Relaxed structures: amorphous SiO2/HfO2 with an oxide layer of 75% B and 25% Ac

Each slab has the added oxide between SiO2 below and HfO2 above. Learned potentials melted, quenched and relaxed it. DFT then relaxed only its middle, for up to 12 steps.

A slab (Ac2B6Hf24O108Si24), relaxed in r2SCAN:
164
Lattice="10.5 0 0 0 10.5 0 0 0 29" pbc="T T F"
O 7.79 6.24 5.262
O 4.939 6.402 5.314
O 10.41 6.859 5.253
O 6.233 4.165 5.487
O 9.533 4.225 5.593
O 2.525 7.428 5.637
O 0.733 9.463 5.624
O 2.498 0.951 5.803
Si 6.339 5.727 5.818
Si 9.263 5.832 5.845
O 10.414 1.648 5.909
O 7.831 2.153 5.884
O 5.089 1.95 6.046
Si 0.988 7.881 5.973
Si 1.001 0.464 6.25
Si 9.294 2.764 6.318
Si 6.422 2.822 6.355
Si 3.802 6.824 6.429
Si 3.625 1.691 6.714
O 2.949 3.075 7.201
O 6.349 5.993 7.424
O 4.55 7.909 7.394
O 3.467 5.588 7.463
O 9.305 6.053 7.469
O 0.857 7.606 7.575
O 1.061 4.887 7.812
O 0.977 0.293 7.856
O 3.947 0.714 7.947
O 9.174 3.035 7.942
O 6.599 3.22 7.942
O 7.126 8.416 7.899
Si 2.572 4.368 8.075
Si 5.906 7.375 8.13
Si 0.24 6.236 8.205
O 9.079 9.995 8.588
O 6.504 0.295 8.692
Si 7.905 3.385 8.919
Si 7.565 9.588 8.918
Si 0.029 10.421 9.116
Si 5.001 0.629 9.208
O 7.906 4.899 9.456
O 2.861 4.169 9.678
O 5.797 7.209 9.746
O 10.212 6.197 9.802
O 10.477 1.237 10.031
O 5.217 2.003 10.062
O 0.489 9.202 10.091
O 8.043 2.4 10.166
O 4.517 9.996 10.296
O 7.554 9.118 10.44
Si 8.838 5.648 10.546
Si 6.743 7.812 10.939
Si 2.762 3.73 11.26
O 7.891 6.73 11.309
O 1.673 2.543 11.354
Si 0.42 1.558 11.553
Si 8.369 2.966 11.646
Si 5.444 2.248 11.668
O 9.046 4.465 11.671
Si 0.64 9.145 11.704
O 4.172 3.219 11.946
Si 4.897 9.813 11.891
O 1.975 8.276 11.966
O 5.791 8.447 12.08
O 2.279 4.937 12.24
O 0.879 0.174 12.257
O 5.486 0.767 12.343
O 9.537 2.061 12.301
O 6.841 2.967 12.264
O 9.912 8.535 12.542
O 3.7 9.551 12.92
B 2.722 8.63 13.05
O 1.131 3.254 13.834
Si 1.977 4.682 13.835
B 9.286 8.655 13.769
O 8.15 9.364 13.965
O 2.384 8.104 14.265
O 0.93 5.701 14.545
O 3.313 4.521 14.713
O 9.752 8.003 14.912
B 0.808 2.869 15.092
O 7.085 6.7 15.241
Ac 7.72 4.189 15.407
O 5.766 3.041 15.451
B 2.443 8.768 15.462
O 10.018 2.857 15.592
O 3.028 9.965 15.65
Hf 7.681 8.807 15.86
O 1.784 2.66 16.036
Hf 3.957 3.163 16.063
Hf 0.363 6.75 16.078
B 6.546 6.645 16.494
O 6.765 10.464 16.503
O 1.803 8.19 16.556
O 9.156 6.099 16.848
O 6.089 7.841 16.986
O 6.613 5.548 17.324
O 0.915 5.037 17.433
O 8.884 8.997 17.397
O 4.075 1.422 17.465
Hf 0.231 2.914 17.565
Hf 2.761 10.267 17.597
O 1.028 0.915 17.734
O 4.163 4.095 17.737
O 8.549 3.576 17.831
Hf 5.832 0.207 18.158
O 4.4 9.349 18.378
Hf 8.473 5.585 18.648
O 1.757 3.11 18.936
Ac 5.021 6.976 19.14
O 0.087 7.543 19.144
O 6.068 2.023 19.164
O 2.397 7.061 19.203
B 1.381 8.037 19.229
O 1.77 9.36 19.168
O 9.836 2.101 19.337
Hf 3.986 2.827 19.297
Hf 1.457 5.22 19.332
Hf 8.74 8.824 19.323
O 7.585 7.167 19.37
Hf 7.907 2.742 19.6
Hf 1.029 1.016 19.733
O 7.008 9.941 19.651
O 3.083 1.075 19.851
O 7.043 4.515 19.91
O 10.031 4.859 19.918
O 3.328 4.683 20.077
O 10.062 10.124 20.113
O 1.403 3.217 21.635
O 4.901 3.216 21.635
O 8.402 3.216 21.636
O 1.4 8.466 21.637
O 4.903 8.467 21.639
O 8.402 8.467 21.639
O 1.403 0.492 21.831
O 4.905 0.491 21.831
O 8.402 0.49 21.836
O 1.406 5.742 21.828
O 4.902 5.741 21.832
O 8.403 5.74 21.835
Hf 3.153 4.627 22.12
Hf 6.652 4.628 22.12
Hf 10.154 4.628 22.119
Hf 3.153 9.879 22.12
Hf 6.653 9.877 22.125
Hf 10.153 9.877 22.123
Hf 1.404 1.964 23.218
Hf 4.904 1.962 23.219
Hf 8.403 1.963 23.22
Hf 1.405 7.212 23.218
Hf 4.902 7.212 23.221
Hf 8.404 7.212 23.221
O 3.154 0.815 23.645
O 6.652 0.815 23.65
O 10.154 0.815 23.645
O 3.153 3.256 23.591
O 6.649 3.254 23.591
O 10.154 3.254 23.589
O 3.154 6.065 23.647
O 6.651 6.066 23.645
O 10.156 6.062 23.644
O 3.149 8.506 23.59
O 6.652 8.505 23.596
O 10.153 8.502 23.593

A slab (Ac2B6Hf24O108Si24), relaxed in r2SCAN:
164
Lattice="10.5 0 0 0 10.5 0 0 0 29" pbc="T T F"
O 7.074 5.351 5.293
O 8.519 3.264 5.364
O 4.987 6.878 5.453
O 9.658 9.838 5.485
O 0.181 1.954 5.633
O 0.359 4.674 5.645
O 5.812 2.971 5.731
O 2.232 6.563 5.723
O 10.15 7.222 5.656
O 7.643 7.976 5.734
O 3.707 4.437 5.768
Si 6.57 6.749 5.944
Si 7.146 3.866 5.962
Si 9.993 3.36 6.056
Si 3.713 6.039 6.116
Si 0.732 6.16 6.225
Si 9.18 8.419 6.161
Si 0.029 0.477 6.284
O 3.584 1.677 6.376
Si 4.358 3.107 6.465
O 1.559 10.446 6.493
Si 2.772 0.63 7.335
O 6.54 6.491 7.532
O 7.267 3.893 7.586
O 9.779 0.637 7.729
O 9.819 3.483 7.667
O 3.912 6.239 7.72
O 9.44 8.628 7.78
O 0.684 6.24 7.855
O 3.672 9.899 7.936
O 4.418 3.445 8.036
Si 8.556 4.02 8.541
Si 5.299 6.483 8.544
O 2.139 1.494 8.563
Si 9.726 9.904 8.805
O 8.817 5.601 8.864
O 5.253 8.013 9.106
Si 10.322 6.104 9.234
Si 4.591 9.474 9.218
O 0.709 9.909 9.491
O 5.668 0.166 9.567
Si 4.684 3.925 9.555
O 5.594 5.292 9.583
O 8.314 2.932 9.702
O 8.584 10.438 9.796
Si 1.258 0.915 9.886
O 0.47 4.926 10.156
O 10.1 7.415 10.226
Si 8.718 1.502 10.348
O 5.415 2.714 10.324
O 3.343 4.42 10.301
O 10.375 1.64 10.411
O 3.616 9.366 10.506
Si 5.861 1.246 10.799
O 2.236 0.905 11.194
O 7.402 1.332 11.371
O 3.029 6.814 11.66
Si 3.431 10.432 11.698
Si 0.407 4.654 11.764
Si 3.267 5.158 11.77
Si 10.149 7.474 11.869
O 4.824 0.721 11.959
O 9.896 3.471 12.18
O 0.962 8.292 12.317
O 1.885 4.53 12.37
O 10.211 5.965 12.402
O 4.554 4.876 12.624
Si 2.462 7.884 12.737
O 8.933 8.112 12.732
O 3.058 9.46 12.985
B 10.008 2.638 13.27
O 0.768 2.237 13.673
O 8.921 2.222 13.924
O 2.628 7.247 14.201
O 6.89 7.245 14.204
Si 8.392 7.666 14.217
O 5.711 2.398 14.33
Ac 5.915 5 14.473
O 3.846 1.017 14.878
B 4.534 2.197 14.978
B 0.961 2.44 15.022
O 9.355 6.553 14.991
Ac 7.456 0.975 15.097
B 3.565 7.292 15.23
O 8.722 8.981 15.243
Hf 2.35 10.299 15.401
O 0.821 3.702 15.538
O 4.295 6.28 15.633
O 0.652 9.145 15.582
O 1.235 1.37 15.809
O 4.122 3.223 15.837
O 8.215 4.603 15.85
B 9.125 5.595 15.926
O 3.651 8.565 15.854
B 9.959 8.802 16.029
O 6.722 2.385 17.106
O 8.917 0.334 17.212
O 9.816 5.62 17.182
O 9.632 8.239 17.265
O 2.943 10.415 17.333
O 6.165 10.36 17.299
Hf 0.892 4.142 17.436
O 2.574 5.362 17.437
O 6.253 7.849 17.411
O 6.029 4.946 17.546
Hf 4.579 9.124 17.607
Hf 4.149 4 17.656
Hf 7.881 3.839 17.819
Hf 7.848 9.112 17.791
O 9.815 2.967 17.941
O 2.24 2.875 18.151
Hf 6.216 1.301 18.849
O 4.544 2.406 18.847
Hf 2.737 1.124 18.931
Hf 9.508 1.217 18.887
Hf 6.145 6.453 18.913
O 4.229 7.676 18.908
Hf 9.83 6.798 18.954
Hf 2.555 6.555 19.056
O 1.03 7.782 19.068
O 7.994 7.687 19.21
O 0.86 0.436 19.337
O 7.885 5.205 19.349
O 7.819 2.434 19.362
O 0.783 5.21 19.384
O 4.341 5.205 19.444
O 4.468 10.391 19.375
O 7.85 10.357 19.432
O 2.629 1.115 21.066
O 6.135 1.111 21.066
O 9.632 1.114 21.069
O 2.629 6.365 21.068
O 6.134 6.362 21.063
O 9.635 6.363 21.063
O 2.633 3.836 21.263
O 6.133 3.834 21.256
O 9.633 3.834 21.265
O 2.632 9.087 21.265
O 6.133 9.083 21.259
O 9.632 9.086 21.26
Hf 4.383 4.95 21.547
Hf 7.883 4.949 21.546
Hf 4.383 10.199 21.548
Hf 0.883 4.951 21.551
Hf 0.881 10.201 21.552
Hf 7.883 10.201 21.55
Hf 6.132 2.364 22.649
Hf 6.133 7.612 22.649
Hf 9.632 7.612 22.649
Hf 2.632 2.363 22.652
Hf 9.632 2.363 22.655
Hf 2.631 7.614 22.653
O 0.882 1.069 23.026
O 4.382 1.067 23.021
O 7.883 1.068 23.025
O 0.88 6.318 23.026
O 4.384 6.316 23.021
O 7.884 6.318 23.019
O 0.883 3.511 23.079
O 4.383 3.509 23.074
O 7.879 3.511 23.076
O 0.879 8.761 23.077
O 4.383 8.758 23.076
O 7.881 8.76 23.076

A slab (Ac2B6Hf24O108Si24), relaxed in r2SCAN:
164
Lattice="10.5 0 0 0 10.5 0 0 0 29" pbc="T T F"
O 1.726 0.815 5.287
O 8.563 4.352 5.34
O 8.873 7.211 5.42
O 9.904 9.843 5.408
O 4.494 1.259 5.485
O 7.326 1.817 5.61
O 9.898 2.016 5.645
O 2.766 3.223 5.668
Si 0.227 0.651 5.949
O 5.592 3.574 5.892
O 6.58 5.995 5.949
Si 2.967 1.622 5.979
Si 8.563 2.838 6.026
Si 8.208 5.837 5.996
Si 5.797 2.002 6.153
O 1.761 5.754 6.172
Si 9.53 8.482 6.235
Si 2.728 4.519 6.621
Si 5.654 4.928 6.757
O 0.451 7.987 6.789
O 4.114 5.325 6.883
Si 1.43 6.865 7.323
O 8.553 8.902 7.449
O 0.432 0.506 7.564
O 2.876 1.287 7.573
O 8.455 3.114 7.639
O 8.64 5.703 7.567
O 5.712 1.647 7.724
O 2.188 3.916 8.037
O 2.737 7.598 7.954
O 4.412 9.663 8.001
O 6.353 4.644 8.203
Si 7.969 4.474 8.414
Si 1.719 0.686 8.548
Si 5.352 0.347 8.621
O 0.811 6.047 8.575
Si 3.33 8.786 8.816
Si 8.082 9.222 8.946
O 6.681 10.021 8.866
O 2.107 9.768 9.184
Si 1.856 4.971 9.264
O 7.827 7.845 9.815
O 9.152 10.075 9.834
O 1.375 1.582 9.853
O 3.221 5.658 9.876
O 4.702 0.914 9.981
O 8.226 4.294 9.97
O 3.89 8.16 10.195
O 1.18 4.226 10.499
Si 3.253 6.883 10.972
O 1.641 7.035 11.337
Si 1.419 1.232 11.444
Si 8.025 7.566 11.406
Si 9.43 10 11.434
O 6.007 4.438 11.53
Si 7.625 4.556 11.451
Si 4.454 0.838 11.57
O 0.37 0.071 11.815
O 8.199 6.031 11.81
O 2.881 0.734 11.872
O 9.311 8.441 11.905
Si 1.72 3.988 12.008
O 3.343 3.939 12.135
O 8.294 0.373 12.194
O 5.05 9.981 12.168
O 5.145 2.09 12.307
O 6.761 8.061 12.263
O 1.095 2.538 12.356
O 3.919 6.737 12.429
O 8.323 3.527 12.454
Si 4.924 3.702 12.534
B 1.394 6.568 12.601
O 1.131 5.234 12.89
Si 5.956 9.099 13.145
B 7.66 0.637 13.376
B 8.556 2.871 13.611
O 1.514 7.396 13.686
O 7.75 1.824 13.997
O 5.271 4.137 14.031
O 6.86 10.194 13.98
O 5.114 8.454 14.344
O 9.602 3.224 14.383
Hf 3.458 7.269 14.392
O 3.474 5.673 15.403
O 3.963 2.162 15.465
B 10.161 2.59 15.47
Ac 10.348 6.993 15.558
O 0.867 3.203 15.813
O 9.222 9.004 15.762
Hf 4.45 3.97 15.863
O 2.891 8.515 15.929
Ac 4.735 0.11 15.959
O 9.661 1.51 16.099
O 8.823 5.395 16.234
B 1.424 3.322 17.032
Hf 9.236 10.332 17.1
O 2.717 3.721 17.271
O 5.932 4.176 17.281
O 6.081 1.074 17.642
O 1.042 6.892 17.689
O 0.66 9.804 17.652
Hf 7.842 5.005 17.793
Hf 2.633 8.276 17.896
O 7.518 9.38 18.085
O 0.728 3.055 18.189
O 7.012 6.875 18.178
O 4.085 9.718 18.287
O 8.062 3.047 18.448
O 3.933 6.993 18.466
B 7.67 8.095 18.811
O 9.543 0.889 19.139
Hf 5.899 2.977 19.143
O 9.471 5.009 19.136
O 4.189 1.971 19.241
O 9.053 7.831 19.155
Hf 5.872 10.308 19.16
Hf 2.762 3.356 19.343
Hf 9.714 2.954 19.486
O 4.349 4.547 19.506
Hf 5.436 6.353 19.511
Hf 0.167 6.593 19.454
Hf 0.663 10.354 19.555
O 6.796 4.833 19.921
O 6.62 8.329 19.938
O 1.493 8.416 19.872
O 1.639 1.489 19.989
O 1.532 4.941 20.012
O 6.78 1.37 20.07
O 0.254 3.136 21.589
O 5.504 3.136 21.595
O 0.252 6.637 21.591
O 5.501 6.638 21.596
O 0.251 10.136 21.59
O 5.5 10.137 21.596
O 2.783 3.137 21.789
O 8.031 3.137 21.793
O 2.78 6.636 21.79
O 8.029 6.64 21.794
O 2.779 10.137 21.79
O 8.028 10.138 21.793
Hf 1.668 1.387 22.073
Hf 6.918 1.388 22.081
Hf 1.669 4.885 22.074
Hf 6.919 4.888 22.079
Hf 1.667 8.386 22.074
Hf 6.916 8.388 22.083
Hf 4.254 3.135 23.18
Hf 9.506 3.137 23.177
Hf 4.252 6.635 23.18
Hf 9.505 6.637 23.177
Hf 4.251 10.136 23.18
Hf 9.505 10.136 23.177
O 0.3 1.388 23.545
O 0.3 4.885 23.545
O 5.549 4.886 23.55
O 0.3 8.387 23.548
O 3.107 1.387 23.603
O 5.548 1.386 23.553
O 8.359 1.388 23.606
O 3.108 4.887 23.604
O 8.361 4.889 23.605
O 3.107 8.387 23.602
O 5.548 8.387 23.555
O 8.36 8.389 23.606

A slab (Ac2B6Hf24O108Si24), relaxed in r2SCAN:
164
Lattice="10.5 0 0 0 10.5 0 0 0 29" pbc="T T F"
O 9.453 1.031 5.314
O 2.692 1.472 5.326
O 0.976 9.902 5.306
O 3.265 4.152 5.548
O 9.105 8.671 5.512
O 3.424 9.337 5.499
O 4.354 6.725 5.572
O 8.498 3.562 5.695
Si 9.963 10.041 5.825
O 0.69 3.065 5.944
Si 2.359 10.477 5.921
O 5.934 4.643 5.984
O 8.193 6.123 6.039
Si 9.647 2.476 6.109
Si 2.338 2.895 6.076
Si 4.397 5.188 6.187
Si 4.208 8.184 6.319
Si 7.524 4.675 6.423
Si 8.807 7.499 6.645
O 5.645 8.907 6.597
O 9.979 10.101 7.447
O 10.143 7.243 7.509
O 2.252 0.192 7.553
O 2.799 2.696 7.633
O 9.347 2.107 7.672
O 3.351 7.867 7.672
O 7.481 0.161 7.799
O 3.961 5.355 7.755
O 7.769 8.031 7.752
Si 6.704 9.219 7.782
O 7.533 4.379 8.01
Si 9.003 0.622 8.229
Si 2.952 1.328 8.497
Si 3.072 6.487 8.507
O 1.5 6.109 8.64
O 4.458 0.77 8.761
Si 0 6.703 8.969
O 5.987 9.277 9.244
Si 7.945 4.788 9.511
O 9.359 5.624 9.483
O 9.06 0.836 9.818
O 2.042 1.52 9.832
Si 5.406 0.138 9.949
O 3.948 6.471 9.937
O 0.048 7.96 9.985
O 6.66 5.625 10.093
O 6.506 1.335 10.209
O 8.175 3.402 10.352
Si 7.981 1.801 10.585
Si 5.176 5.772 10.764
O 1.232 3.814 11.057
Si 1.691 2.248 11.209
O 4.739 4.233 11.188
O 4.78 10.306 11.367
O 1.186 6.45 11.602
Si 0.297 7.843 11.596
O 0.503 1.543 12.039
O 8.299 1.455 12.141
O 3.09 2.282 12.081
O 1.348 8.992 12.123
Si 1.33 4.991 12.183
O 5.377 6.591 12.156
Si 3.885 3.655 12.422
O 9.472 7.833 12.46
O 2.799 4.781 12.865
Si 9.685 1.571 12.969
O 0.223 4.894 13.349
B 1.754 9.125 13.425
O 4.823 3.253 13.709
Si 5.513 6.855 13.741
Ac 4.888 10.458 13.654
O 9.475 2.95 13.834
O 2.715 9.934 13.849
O 9.744 0.449 14.114
B 9.793 4.254 14.073
O 6.319 8.209 14.055
O 4.006 7.08 14.369
O 1.023 8.359 14.373
O 6.066 5.475 14.504
Ac 8.824 8.484 14.639
Si 5.106 4.237 14.997
O 9.16 4.975 15.095
B 3.278 6.202 15.122
O 3.723 4.949 15.445
B 1.091 7.471 15.398
O 7.439 1.94 15.604
O 2.083 6.571 15.645
Hf 9.247 1.347 15.998
O 5.475 0.671 16.209
O 5.531 3.264 16.247
O 10.459 3.411 16.241
O 10.476 7.354 16.18
B 9.661 4.527 16.299
B 6.317 1.815 16.403
O 8.805 10.078 16.459
O 9.485 5.105 17.551
O 6.534 1.847 17.929
O 9.305 1.952 17.929
O 4.388 8.617 17.932
O 1.632 1.952 17.978
O 1.599 8.48 18.003
O 1.518 5.154 18.13
O 4.352 5.39 18.103
O 6.842 5.363 18.107
O 6.908 8.628 18.078
Hf 5.62 10.252 18.078
Hf 0.484 6.886 18.162
Hf 0.328 3.376 18.343
Hf 5.582 3.748 18.353
Hf 5.495 7.028 18.581
O 4.028 0.233 19.161
O 9.31 7.122 19.293
O 4.015 3.305 19.469
Hf 2.826 8.821 19.466
Hf 2.667 1.659 19.591
Hf 8.175 1.7 19.551
Hf 2.907 5.235 19.598
Hf 8.224 5.282 19.557
Hf 8.205 8.867 19.641
O 9.222 10.499 19.713
O 9.322 3.585 19.794
O 6.705 0.021 19.91
O 4.044 7.061 19.941
O 6.792 3.547 19.991
O 1.527 6.918 20.029
O 1.543 3.506 20.095
O 6.85 6.98 20.116
O 1.673 10.444 20.121
O 2.707 1.751 21.703
O 7.958 1.75 21.705
O 2.707 5.244 21.701
O 7.956 5.247 21.706
O 2.705 8.75 21.699
O 7.954 8.748 21.704
O 5.429 1.746 21.893
O 0.179 1.753 21.899
O 0.177 5.249 21.897
O 5.428 5.242 21.898
O 0.177 8.75 21.899
O 5.427 8.744 21.895
Hf 1.293 0.001 22.185
Hf 1.296 3.501 22.187
Hf 6.546 3.495 22.186
Hf 1.291 6.998 22.183
Hf 6.542 6.994 22.187
Hf 6.544 10.496 22.186
Hf 3.961 1.744 23.287
Hf 9.21 1.75 23.29
Hf 3.958 5.242 23.287
Hf 9.209 5.247 23.29
Hf 3.956 8.744 23.284
Hf 9.206 8.748 23.289
O 10.354 0 23.711
O 2.666 3.499 23.663
O 5.108 3.491 23.712
O 7.915 3.498 23.663
O 10.358 3.501 23.716
O 2.662 6.999 23.654
O 5.103 6.993 23.71
O 7.911 7.001 23.661
O 10.354 6.997 23.712
O 2.663 10.496 23.658
O 5.105 10.495 23.708
O 7.912 10.498 23.661

A slab (Ac2B6Hf24O108Si24), relaxed in r2SCAN:
164
Lattice="10.5 0 0 0 10.5 0 0 0 29" pbc="T T F"
O 9.097 1.572 5.268
O 8.231 4.339 5.356
O 7.171 6.848 5.358
O 8.261 9.441 5.413
O 0.413 10.182 5.657
Si 9.341 0.075 5.919
O 5.529 4.785 6.028
Si 7.1 5.345 6.038
Si 7.196 8.347 6.045
O 3.192 10.084 6.008
Si 8.939 3.014 6.059
O 5.653 8.899 6.063
O 5.599 0.946 6.242
O 2.897 3.779 6.481
O 10.487 3.394 6.57
Si 4.717 10.113 6.628
Si 1.708 10.411 6.64
O 1.726 1.472 7.079
O 7.702 2.66 7.083
Si 1.526 3.075 7.144
Si 4.393 4.19 7.086
Si 6.295 1.896 7.38
O 9.164 0.213 7.536
O 7.541 5.536 7.598
O 7.702 8.119 7.575
O 5.116 2.912 7.782
O 1.435 9.415 7.897
O 4.487 10.1 8.238
O 4.138 5.215 8.319
Si 7.386 6.855 8.541
O 6.744 0.899 8.572
O 1.603 3.578 8.677
Si 8.28 0.438 8.857
O 5.848 6.997 9.04
Si 1.623 9.806 9.53
Si 5.01 5.699 9.567
O 1.743 0.947 9.665
O 8.397 6.869 9.798
O 8.062 9.639 9.818
Si 4.436 9.921 9.819
O 9.046 1.431 9.896
Si 1.727 2.554 9.966
O 6.211 4.702 9.991
O 3.029 9.216 10.082
O 5.567 8.994 10.492
O 4.626 0.849 10.56
O 8.524 3.812 10.607
O 0.596 9.109 10.562
O 3.055 3.152 10.672
O 3.966 5.741 10.808
O 0.467 2.824 10.905
Si 6.991 9.54 11.018
Si 9.405 2.524 11.056
Si 7.202 4.434 11.236
Si 8.443 7.088 11.402
Si 3.232 4.486 11.572
B 5.341 0.909 11.725
O 6.641 0.42 11.789
O 7.605 5.83 12.027
O 9.897 7.317 11.98
O 7.53 8.348 11.988
Si 0.532 8.528 12.133
O 6.357 3.515 12.25
O 1.792 4.91 12.154
O 9.133 2.361 12.636
O 1.819 7.68 12.687
O 4.689 1.309 12.835
O 4.12 4.092 12.853
B 5.451 4.111 13.114
O 0.216 9.689 13.161
B 1.396 4.628 13.435
O 0.754 3.504 13.811
Si 9.722 2.875 14.109
O 5.918 4.823 14.148
Si 2.313 7.126 14.147
O 3.895 7.282 14.204
Ac 6.185 7.299 14.345
Si 4.859 1.075 14.411
O 1.778 5.52 14.426
O 6.139 0.066 14.687
O 8.934 4.127 14.761
O 9.889 1.603 15.036
O 3.568 0.419 15.123
O 5.062 2.435 15.257
O 1.462 7.854 15.326
Ac 0.985 10.465 15.31
B 6.179 10.208 16.029
Hf 5.681 4.242 16.128
O 3.844 4.878 16.188
O 6.918 5.914 16.218
O 9.987 6.606 16.163
O 6.25 8.877 16.294
O 2.224 2.377 16.431
B 0.707 7.258 16.525
Hf 1.988 4.394 16.556
Hf 8.798 5.081 16.557
O 5.926 0.608 17.042
Hf 3.854 1.484 17.039
O 7.429 3.465 17.062
O 10.454 3.983 17.327
O 1.573 6.366 17.293
O 0.402 8.525 17.272
O 3.635 10.011 17.706
O 4.992 3.093 17.816
O 4.119 7.131 18.02
Hf 5.311 8.564 18.144
O 8.224 0.365 18.244
Hf 7.051 2.005 18.357
B 0.981 9.051 18.368
O 2.501 4.304 18.53
O 0.908 10.434 18.54
O 8.83 5.532 18.84
O 7.043 7.912 18.924
O 3.255 1.643 19.116
Hf 2.624 6.347 19.141
Hf 10.23 3.906 19.282
O 1.863 8.451 19.259
O 8.68 2.545 19.418
Hf 9.659 0.542 19.511
Hf 4.095 3.482 19.636
Hf 3.073 10.248 19.619
Hf 8.603 7.306 19.77
O 9.687 8.987 19.943
O 0.528 2.086 19.99
O 5.806 2.201 19.981
O 4.251 5.422 20.03
O 0.737 5.564 20.014
O 4.758 9.225 19.955
O 2.101 0.251 21.571
O 7.353 0.259 21.578
O 7.354 3.749 21.578
O 2.104 3.755 21.573
O 2.103 7.253 21.576
O 7.353 7.253 21.577
O 4.825 0.254 21.767
O 10.074 0.253 21.767
O 4.826 3.752 21.771
O 10.076 3.754 21.769
O 4.827 7.252 21.772
O 10.074 7.254 21.77
Hf 0.69 2.004 22.053
Hf 5.943 2.003 22.063
Hf 0.691 5.504 22.059
Hf 5.94 5.502 22.061
Hf 0.691 9.003 22.057
Hf 5.94 9.005 22.058
Hf 3.354 0.252 23.157
Hf 8.606 0.253 23.161
Hf 3.354 3.751 23.159
Hf 8.606 3.752 23.162
Hf 3.355 7.252 23.16
Hf 8.605 7.253 23.161
O 2.06 2.004 23.526
O 7.311 2.006 23.541
O 2.06 5.503 23.534
O 7.311 5.504 23.534
O 2.06 9.007 23.532
O 7.31 9.007 23.532
O 4.501 2.001 23.585
O 9.754 2.002 23.582
O 4.502 5.501 23.585
O 9.752 5.503 23.585
O 4.501 9.002 23.582
O 9.752 9.003 23.585

A slab (Ac2B6Hf24O108Si24), relaxed in r2SCAN:
164
Lattice="10.5 0 0 0 10.5 0 0 0 29" pbc="T T F"
O 8.393 4.509 5.17
O 8.244 7.063 5.159
O 7.973 9.884 5.244
O 0.347 5.81 5.381
O 7.394 2.097 5.512
O 5.726 4.216 5.644
O 3.001 4.612 5.673
Si 9.213 5.822 5.696
O 9.852 1.128 5.848
Si 7.237 3.66 5.948
Si 8.248 0.815 6.02
Si 8.273 8.459 6.001
O 0.649 3.451 6.091
Si 1.443 4.853 6.184
O 4.195 2.248 6.281
Si 4.308 3.884 6.368
O 9.821 8.393 6.438
Si 0.405 1.994 6.728
O 1.873 1.411 6.979
O 1.326 9.439 7.248
O 9.158 5.789 7.323
Si 3.43 1.327 7.368
O 7.431 8.527 7.416
O 3.8 10.243 7.473
O 7.784 0.582 7.574
O 7.485 3.846 7.561
O 1.698 5.361 7.715
Si 0.031 8.687 7.84
O 4.382 4.26 7.972
O 3.086 7.684 8.035
O 10.147 2.132 8.123
Si 2.68 9.255 8.095
Si 8.338 4.94 8.419
Si 7.905 9.722 8.455
Si 1.965 6.646 8.654
O 0.535 7.417 8.711
O 3.798 1.893 8.84
O 9.495 9.501 8.784
O 7.234 5.792 9.233
Si 4.428 3.292 9.293
O 9.454 4.26 9.394
Si 9.683 2.646 9.588
O 2.527 9.782 9.617
O 7.168 9.53 9.879
O 5.818 3.021 10.001
O 2.491 6.153 10.054
O 8.232 2.203 10.182
O 0.273 2.095 10.631
O 3.467 3.854 10.675
O 5.031 5.833 10.842
Si 6.673 5.833 10.757
Si 7.069 2.927 11.052
Si 3.046 10.31 11.061
O 3.759 1.303 11.209
Si 3.475 5.594 11.158
Si 7.539 8.78 11.309
O 7.147 7.197 11.405
O 4.281 9.321 11.445
O 7.262 4.496 11.485
O 9.144 8.773 11.495
O 1.639 0.075 11.832
Si 3.355 2.653 11.951
Si 0.791 1.455 12.052
O 0.691 7.645 12.308
O 6.836 2.057 12.375
O 6.508 9.412 12.434
O 1.872 2.623 12.508
B 5.119 9.702 12.519
O 2.81 5.929 12.556
B 9.98 8.335 12.577
O 4.395 3.214 13.015
O 10.222 1.268 13.183
Si 1.816 7.073 13.379
O 4.568 10.327 13.553
O 9.556 8.586 13.792
O 2.862 8.202 13.863
Si 7.171 2.122 13.975
O 8.411 3.109 14.338
B 4.551 2.85 14.358
O 7.761 0.765 14.602
O 1.177 6.362 14.664
O 5.844 2.698 14.783
O 2.274 0.695 14.967
Hf 9.708 1.508 15.103
B 2.288 2.022 15.203
O 3.47 2.751 15.156
Ac 7.696 8.776 15.229
Hf 3.411 9.561 15.176
O 1.101 2.66 15.545
O 6.19 6.519 15.835
O 9.084 6.907 15.944
O 5.303 9.588 15.868
O 9.821 10.34 16.129
Ac 7.9 4.751 16.16
Hf 0.452 6.689 16.492
O 1.833 8.755 16.558
O 10.155 4.878 16.927
O 9.337 2.396 17.008
O 4.01 0.872 17.503
Hf 0.869 3.417 17.544
O 2.017 5.24 17.487
Hf 0.567 9.905 17.633
Hf 5.689 6.718 17.679
O 4.24 8.224 17.666
O 7.185 0.577 17.832
Hf 5.498 10.046 17.805
O 1.321 1.351 17.861
O 6.943 8.425 17.939
O 5.009 4.62 17.958
O 10.191 8.072 18.048
O 7.46 5.932 18.303
O 6.969 3.242 18.44
Hf 8.418 1.757 18.629
B 5.646 3.555 18.613
Hf 8.425 7.5 18.979
Hf 3.019 1.27 19.092
Hf 3.149 5.07 19.139
O 9.676 0.136 19.24
O 2.245 3.233 19.162
O 10.021 3.477 19.324
Hf 3.164 8.317 19.332
O 1.936 9.925 19.367
O 4.839 2.857 19.496
O 4.581 6.585 19.557
O 9.716 5.919 19.711
O 4.656 9.971 19.721
B 9.44 4.612 19.862
O 1.931 6.758 19.854
O 7.066 7.383 20.614
O 9.346 8.327 20.779
O 8.715 4.214 20.975
O 3.632 4.724 21.126
O 6.263 1.342 21.235
O 6.16 4.789 21.245
Hf 10.057 10.254 21.2
O 3.65 1.344 21.286
O 8.97 1.447 21.264
O 3.7 8.194 21.25
O 0.878 4.817 21.469
Hf 0.209 6.813 21.452
Hf 5.14 3.071 21.622
Hf 10.308 3.015 21.729
Hf 5.246 6.604 21.652
O 0.95 1.158 21.793
O 0.972 8.761 21.999
Hf 5.047 10.283 21.965
Hf 7.821 8.025 22.323
O 5.845 8.552 22.453
Hf 7.732 4.717 22.647
O 9.125 6.45 22.659
Hf 7.6 1.404 22.8
Hf 2.426 4.819 22.771
O 8.56 9.925 22.762
Hf 2.525 1.54 22.933
Hf 2.666 8.166 22.908
O 6.494 3.156 23.13
O 6.695 6.391 23.149
O 3.773 3.141 23.162
O 3.851 6.432 23.171
O 1.397 6.575 23.213
O 1.295 3.15 23.334
O 8.969 3.074 23.281
O 3.227 10.121 23.357
O 5.984 0.461 23.54
